Relaxed surfaces of VNiGe (Pnma)

Miller indices refer to the conventional cell with roughly a = 6.0 Å, b = 3.6 Å, c = 7.0 Å. A slab's termination, or an adsorbate's site, needn't be the most stable one. Unless it was free, the lattice is the bulk crystal's, which may come from another functional.

A (210) slab (20 Ge, 20 Ni and 20 V atoms), relaxed in PBEsol:
60
Lattice="7.0027 0 0 0 9.382 0 0 0 25.0718" pbc="T T F"
Ge 0.784 0.021 7.274
Ge 2.717 4.712 7.274
V 2.085 2.227 7.786
V 1.417 6.918 7.786
Ni 0.464 4.317 7.891
Ni 3.038 9.008 7.891
Ni 6.64 1.936 8.091
Ni 3.864 6.627 8.091
Ge 4.407 1.461 8.22
Ge 6.097 6.152 8.22
V 4.842 3.905 8.417
V 5.662 8.596 8.417
V 1.322 0.528 9.755
Ge 0.827 3 9.767
V 2.179 5.219 9.755
Ge 2.674 7.691 9.767
Ni 3.125 2.509 10.097
Ni 0.376 7.2 10.097
Ni 3.948 0.148 10.301
Ni 6.556 4.839 10.301
V 5.65 2.138 10.637
V 4.854 6.829 10.637
Ge 4.323 4.366 10.805
Ge 6.181 9.057 10.805
Ge 2.615 1.144 11.937
Ge 0.886 5.835 11.937
V 1.267 3.371 12.173
V 2.235 8.062 12.173
Ni 0.405 0.719 12.457
Ni 3.096 5.41 12.457
Ni 3.907 2.915 12.615
Ni 6.597 7.606 12.615
V 4.768 0.263 12.899
V 5.736 4.954 12.899
Ge 6.117 2.49 13.135
Ge 4.387 7.181 13.135
Ge 2.68 3.959 14.266
Ge 0.821 8.65 14.266
V 2.149 1.496 14.435
V 1.353 6.187 14.435
Ni 0.446 3.486 14.771
Ni 3.055 8.177 14.771
Ni 6.626 1.125 14.974
Ni 3.878 5.816 14.974
Ge 4.329 0.634 15.305
V 4.823 3.106 15.317
Ge 6.175 5.325 15.305
V 5.681 7.797 15.317
V 2.16 4.42 16.655
V 1.341 9.111 16.655
Ge 0.906 2.173 16.852
Ge 2.596 6.864 16.852
Ni 3.139 1.698 16.981
Ni 0.363 6.389 16.981
Ni 6.539 4.008 17.181
Ni 3.965 8.699 17.181
V 5.586 1.407 17.285
V 4.918 6.098 17.285
Ge 4.286 3.613 17.797
Ge 6.218 8.304 17.797

A (112) slab (20 Ge, 20 Ni and 20 V atoms), relaxed in PBEsol:
60
Lattice="6.9978 0 0 -3.2774 9.3416 0 0 0 25.13" pbc="T T F"
Ge -0.804 4.222 7.207
Ge 2.02 1.961 7.341
Ni 0.566 6.056 7.575
Ni -2.085 9.193 7.932
Ni 4.114 1.009 7.979
V 3.895 3.631 8.01
Ge -0.03 8.206 7.957
Ge 2.811 5.861 8.15
V 2.467 8.377 8.131
V -0.402 1.91 8.27
V -1.793 6.359 8.34
Ni 1.352 3.931 8.456
Ni -0.985 4.17 9.591
Ge 4.618 2.27 9.836
Ge 0.141 0.068 9.901
V 0.851 6.38 9.936
V 2.126 1.735 9.963
Ni 3.4 7.13 10.17
Ni -1.111 8.234 10.155
V 1.358 9.017 10.203
V 3.419 4.448 10.373
Ge 0.997 3.849 10.753
Ge -1.559 6.062 10.818
Ni -0.39 2.018 10.968
Ge 2.741 0.298 11.928
Ni 4.112 2.152 12.015
Ge 2.039 7.326 12.031
V -1.031 4.182 12.414
V -2.972 8.986 12.357
Ni 1.565 5.161 12.53
Ni 4.015 6.227 12.6
V -0.386 7.206 12.716
V 1.555 2.401 12.773
Ge 3.542 4.061 13.099
Ni 1.469 9.236 13.115
Ge 6.117 1.748 13.202
Ni 2.25 0.028 14.162
Ge 0.142 5.325 14.312
Ge -2.415 7.539 14.377
V 2.162 6.94 14.757
V 4.223 2.371 14.927
Ni -0.306 3.153 14.975
Ni 2.181 4.258 14.96
V 6.732 0.311 15.167
Ge 1.72 1.978 15.229
V 4.73 5.008 15.194
Ge 0.963 9.117 15.294
Ni -0.432 7.218 15.539
Ni 4.228 7.457 16.674
V 0.375 5.029 16.79
V 2.262 0.136 16.86
V 3.114 3.011 16.999
Ge 2.769 5.527 16.98
V 1.686 7.756 17.12
Ni 4.744 1.037 17.151
Ni 0.668 2.195 17.198
Ge 5.611 3.182 17.173
Ni 5.015 5.332 17.555
Ge 6.838 0.085 17.789
Ge -0.613 7.166 17.923

A (111) slab (16 Ge, 16 Ni and 16 V atoms), relaxed in PBEsol:
48
Lattice="6.9978 0 0 1.8602 7.6547 0 0 0 25.6211" pbc="T T F"
Ge 2.538 3.524 7.278
Ni 7.254 3.355 7.576
Ni 3.63 1.553 8.019
Ge 4.462 7.086 8.099
V 4.795 3.943 8.213
Ge 5.943 1.559 8.432
V 1.403 1.655 8.673
Ge 7.141 5.304 8.744
V 2.039 7.067 9.005
Ni 6.526 7.455 9.448
Ni 2.294 4.328 9.64
V 4.798 5.346 9.914
Ni 6.667 3.313 10.082
V 4.171 2.439 10.187
Ni 2.36 0.238 10.455
V 6.726 0.786 10.992
Ge 1.745 2.502 10.997
Ge 2.764 6.145 11.109
V 7.353 5.563 11.384
Ge 4.359 0.165 11.715
Ge 5.35 3.984 11.911
Ni 4.767 6.171 12.388
V 2.909 4.086 12.558
Ni 7.335 3.119 12.683
Ni 4.801 2.039 12.938
V 2.229 1.071 13.064
Ni 2.231 6.641 13.234
Ge 6.785 1.174 13.71
Ge 7.777 4.993 13.906
V 6.642 7.249 14.238
Ge 4.234 6.667 14.512
Ge 3.392 2.656 14.625
V 5.409 4.372 14.629
Ni 2.778 4.92 15.166
V 0.967 2.719 15.434
Ni 5.468 1.844 15.539
V 2.2 7.466 15.707
Ni 2.843 0.83 15.981
Ni 7.47 5.358 16.173
V 4.959 5.746 16.616
V 3.735 3.503 16.948
Ge 6.854 7.508 16.877
Ge 6.192 3.599 17.189
V 0.342 1.215 17.408
Ge 2.535 5.727 17.522
Ni 1.507 3.605 17.603
Ni 4.882 1.802 18.045
Ge 2.6 1.633 18.343

A (101) slab (12 Ge, 12 Ni and 12 V atoms), relaxed in PBEsol:
36
Lattice="3.608 0 0 0 9.219 0 0 0 26.9954" pbc="T T F"
Ge 0.902 6.974 7.166
V 2.706 8.819 7.754
V 0.902 4.529 7.922
Ge 0.902 1.268 8.032
Ni 2.706 2.661 8.104
Ni 2.706 6.436 8.596
Ni 0.902 8.237 9.342
Ge 2.706 4.326 9.651
Ni 0.902 2.874 9.881
V 2.706 0.882 10.099
V 0.902 5.757 10.529
Ge 2.706 7.604 10.645
Ge 0.902 1.621 11.786
V 2.706 3.514 11.981
V 0.902 8.378 12.196
Ni 2.706 6.322 12.58
Ge 0.902 4.945 12.959
Ni 2.706 1.101 13.121
Ni 0.902 2.798 13.874
Ge 2.706 8.173 14.037
Ni 0.902 6.797 14.416
V 2.706 4.741 14.8
V 0.902 0.385 15.015
Ge 2.706 2.279 15.21
Ge 0.902 5.514 16.351
V 2.706 7.362 16.467
V 0.902 3.018 16.897
Ni 2.706 1.026 17.115
Ge 0.902 8.792 17.344
Ni 2.706 4.881 17.654
Ni 0.902 6.683 18.399
Ni 0.902 1.239 18.892
Ge 2.706 2.632 18.963
V 2.706 8.59 19.073
V 0.902 4.3 19.241
Ge 2.706 6.144 19.83
